Relaxed structures: Si0.53125Ge0.46875/Si0.6875Ge0.3125 on Si0.75Ge0.25(001)

Each layer is strained to the substrate's lattice, and an alloy is one quasirandom cell.

A superlattice of the two layers (Ge37Si59), relaxed in r2SCAN:
96
Lattice="7.7584 0 0 0 7.7584 0 0 0 33.1606" pbc="T T T"
Ge 0.037 0.001 0.695
Si 3.845 0.015 0.721
Ge 0.029 3.877 0.701
Si 3.85 3.864 0.704
Si 1.961 0.003 2.112
Si 1.969 3.874 2.097
Ge 5.787 3.88 2.1
Ge 5.799 7.756 2.104
Si 1.97 1.944 3.448
Si 1.932 5.812 3.44
Si 5.791 1.942 3.492
Si 5.83 5.814 3.494
Si 3.867 1.94 4.844
Ge 0.013 1.966 4.828
Si 0.017 5.791 4.813
Ge 3.866 5.818 4.857
Si 3.851 0.03 6.218
Si 3.852 3.849 6.218
Si 0.03 3.91 6.22
Ge 0.03 7.724 6.22
Si 1.971 0 7.604
Ge 5.787 0 7.607
Si 1.946 3.88 7.582
Ge 5.815 3.88 7.583
Ge 1.924 1.944 8.985
Ge 5.837 1.946 9.046
Ge 1.985 5.815 8.986
Ge 5.773 5.813 9.047
Si 0.019 1.939 10.407
Ge 0.016 5.82 10.407
Ge 3.862 1.946 10.464
Si 3.861 5.813 10.464
Ge 0.031 0.032 11.823
Ge 0.034 3.848 11.817
Si 3.848 3.908 11.836
Si 3.851 7.73 11.825
Ge 5.792 0.001 13.227
Si 1.961 3.88 13.224
Ge 5.798 3.878 13.219
Si 1.967 7.757 13.22
Si 1.978 1.938 14.56
Si 5.784 1.945 14.617
Si 1.915 5.821 14.563
Si 5.846 5.814 14.61
Ge 0.019 1.939 15.946
Ge 3.869 5.798 15.945
Si 3.861 1.959 15.966
Si 0.014 5.819 15.96
Si 0.035 3.898 17.326
Si 3.842 3.861 17.336
Si 0.011 7.739 17.33
Ge 3.869 0.019 17.365
Si 5.857 0.004 18.691
Si 1.937 3.898 18.714
Ge 5.819 3.873 18.678
Si 1.901 7.738 18.724
Ge 1.928 1.935 20.104
Ge 5.83 1.909 20.118
Si 1.912 5.821 20.08
Ge 5.848 5.846 20.092
Si 3.876 1.901 21.494
Si 0.003 1.955 21.511
Si 0.027 5.803 21.482
Ge 3.85 5.86 21.478
Si 0.003 3.884 22.834
Si 3.872 0.023 22.904
Ge 3.877 3.857 22.851
Ge 0.006 7.754 22.884
Si 1.959 0.004 24.271
Si 5.798 0.001 24.267
Ge 1.905 3.876 24.266
Ge 5.853 3.88 24.26
Si 1.931 1.914 25.636
Si 5.826 1.919 25.639
Si 1.935 5.846 25.63
Si 5.822 5.842 25.633
Si 0.005 1.923 26.991
Si 3.872 1.956 26.966
Si 0.001 5.837 26.987
Si 3.876 5.803 26.96
Si 0.024 3.879 28.312
Si 3.851 3.884 28.315
Ge 3.877 7.754 28.349
Si 0 0.002 28.361
Si 5.839 0.004 29.715
Si 1.937 3.899 29.687
Ge 5.817 3.875 29.679
Si 1.916 7.739 29.723
Ge 1.944 1.946 31.088
Ge 5.811 1.919 31.13
Si 1.915 5.812 31.064
Ge 5.842 5.838 31.106
Si 0.012 1.943 32.479
Si 3.863 1.935 32.523
Si 0.037 5.814 32.467
Ge 3.838 5.823 32.491
